Relaxed crystal structures

Pb2Al2O5 (Ima2), relaxed in r2SCAN:
{"group": "Ima2", "cell": {"a": 14.099, "b": 5.759, "c": 5.629}, "sites": [["Pb", "8c", 0.1165, 0.0201, 0.47], ["Al", "4a", 0, 0, -0.041], ["Al", "4b", 0.25, 0.9238, 0.9525], ["O", "8c", 0.9913, 0.2528, 0.1959], ["O", "8c", 0.1365, 0.0529, -0.054], ["O", "4b", 0.25, 0.7552, 0.6978]]}
